Relaxed surfaces of BaRh5As3 (Cmcm)

Miller indices refer to the conventional cell with roughly a = 4.0 Å, b = 12.8 Å, c = 12.7 Å. A slab's termination, or an adsorbate's site, needn't be the most stable one. Unless it was free, the lattice is the bulk crystal's, which may come from another functional.

A (001) slab with H added as an adsorbate (12 As, 4 Ba, 1 H and 20 Rh atoms), relaxed in RPBE with the first 20 atoms held:
37
Lattice="6.7469 0 0 -2.4339 7.7306 0 0 0 28.6157" pbc="T T F"
Ba 3.389 3.138 6.956
As 0.073 4.276 6.963
Rh 0.188 2.147 8.119
Rh -1.094 6.063 8.1
Rh 1.238 4.638 9.126
Rh 2.42 0.774 9.253
As 4.728 1.377 9.323
As 3.491 5.451 9.299
Rh 5.438 3.833 9.708
Rh 4.255 7.722 9.812
As 0.842 2.408 10.411
As -0.387 6.24 10.398
Rh 3.085 3.14 10.79
Rh 1.877 6.929 10.82
Rh 5.433 1.763 11.632
Rh 4.266 5.553 11.637
Ba 2.039 0.646 13.033
As 3.072 7.345 13.037
As 4.289 3.48 13.079
Ba 0.822 4.511 13.082
Rh 5.485 1.695 14.497
Rh 4.241 5.633 14.488
Rh 3.079 3.069 15.282
Rh 1.86 6.995 15.327
As 0.832 2.351 15.71
As -0.389 6.291 15.707
Rh 5.424 3.851 16.355
Rh 4.209 7.687 16.444
As 4.698 1.557 16.816
As 3.474 5.267 16.77
Rh 1.19 4.625 16.873
Rh 2.446 0.772 16.984
Rh 0.124 2.224 18.031
Rh -1.001 5.998 18.032
H -0.226 4.208 18.106
As 1.262 0.412 19.142
Ba 2.171 7.011 19.168

A (001) slab with O added as an adsorbate (12 As, 4 Ba, 1 O and 20 Rh atoms), relaxed in RPBE with the first 20 atoms held:
37
Lattice="6.7469 0 0 -2.4339 7.7306 0 0 0 28.6157" pbc="T T F"
Ba 3.389 3.138 6.956
As 0.073 4.276 6.963
Rh 0.188 2.147 8.119
Rh -1.094 6.063 8.1
Rh 1.238 4.638 9.126
Rh 2.42 0.774 9.253
As 4.728 1.377 9.323
As 3.491 5.451 9.299
Rh 5.438 3.833 9.708
Rh 4.255 7.722 9.812
As 0.842 2.408 10.411
As -0.387 6.24 10.398
Rh 3.085 3.14 10.79
Rh 1.877 6.929 10.82
Rh 5.433 1.763 11.632
Rh 4.266 5.553 11.637
Ba 2.039 0.646 13.033
As 3.072 7.345 13.037
As 4.289 3.48 13.079
Ba 0.822 4.511 13.082
Rh 5.472 1.661 14.529
Rh 4.276 5.675 14.5
Rh 3.065 3.086 15.263
Rh 1.885 6.969 15.323
As 0.817 2.339 15.702
As -0.375 6.302 15.697
Rh 5.452 3.837 16.268
Rh 4.179 7.715 16.66
Rh 1.219 4.639 16.843
As 3.51 5.269 16.754
As 4.696 1.56 16.881
Rh 2.457 0.766 16.962
Rh 0.203 2.425 18.081
Rh -0.938 5.904 18.057
O 0.362 4.439 18.84
As 1.033 0.356 18.995
Ba 1.932 6.555 19.287

A (001) slab with O added as an adsorbate (12 As, 4 Ba, 1 O and 20 Rh atoms), relaxed in RPBE with the first 20 atoms held:
37
Lattice="6.7469 0 0 -2.4339 7.7306 0 0 0 28.6157" pbc="T T F"
Ba 3.389 3.138 6.956
As 0.073 4.276 6.963
Rh 0.188 2.147 8.119
Rh -1.094 6.063 8.1
Rh 1.238 4.638 9.126
Rh 2.42 0.774 9.253
As 4.728 1.377 9.323
As 3.491 5.451 9.299
Rh 5.438 3.833 9.708
Rh 4.255 7.722 9.812
As 0.842 2.408 10.411
As -0.387 6.24 10.398
Rh 3.085 3.14 10.79
Rh 1.877 6.929 10.82
Rh 5.433 1.763 11.632
Rh 4.266 5.553 11.637
Ba 2.039 0.646 13.033
As 3.072 7.345 13.037
As 4.289 3.48 13.079
Ba 0.822 4.511 13.082
Rh 5.491 1.7 14.494
Rh 4.243 5.623 14.52
Rh 3.085 3.077 15.284
Rh 1.866 6.989 15.28
As 0.82 2.409 15.704
As -0.367 6.24 15.658
Rh 5.439 3.823 16.375
Rh 4.172 7.701 16.431
As 4.694 1.555 16.833
Rh 1.19 4.655 16.838
As 3.491 5.262 16.84
Rh 2.43 0.757 16.87
Rh 0.152 2.208 18.048
Rh -1.029 6.023 17.97
As 1.416 0.434 19.072
Ba 2.117 7.068 19.393
O 2.565 0.45 20.406

A (001) slab (12 As, 4 Ba and 20 Rh atoms), relaxed in RPBE with the first 20 atoms held:
36
Lattice="6.7469 0 0 -2.4339 7.7306 0 0 0 28.6157" pbc="T T F"
Ba 3.389 3.138 6.956
As 0.073 4.276 6.963
Rh 0.188 2.147 8.119
Rh -1.094 6.063 8.1
Rh 1.238 4.638 9.126
Rh 2.42 0.774 9.253
As 4.728 1.377 9.323
As 3.491 5.451 9.299
Rh 5.438 3.833 9.708
Rh 4.255 7.722 9.812
As 0.842 2.408 10.411
As -0.387 6.24 10.398
Rh 3.085 3.14 10.79
Rh 1.877 6.929 10.82
Rh 5.433 1.763 11.632
Rh 4.266 5.553 11.637
Ba 2.039 0.646 13.033
As 3.072 7.345 13.037
As 4.289 3.48 13.079
Ba 0.822 4.511 13.082
Rh 5.483 1.689 14.479
Rh 4.215 5.629 14.482
Rh 3.09 3.065 15.294
Rh 1.863 7.005 15.326
As 0.828 2.373 15.72
As -0.378 6.272 15.71
Rh 5.467 3.857 16.308
Rh 4.217 7.695 16.407
As 4.703 1.582 16.815
As 3.504 5.243 16.79
Rh 1.197 4.635 16.867
Rh 2.449 0.774 16.987
Rh 0.115 2.194 18.016
Rh -1.036 6.011 18
As 1.289 0.412 19.154
Ba 2.172 7.007 19.16
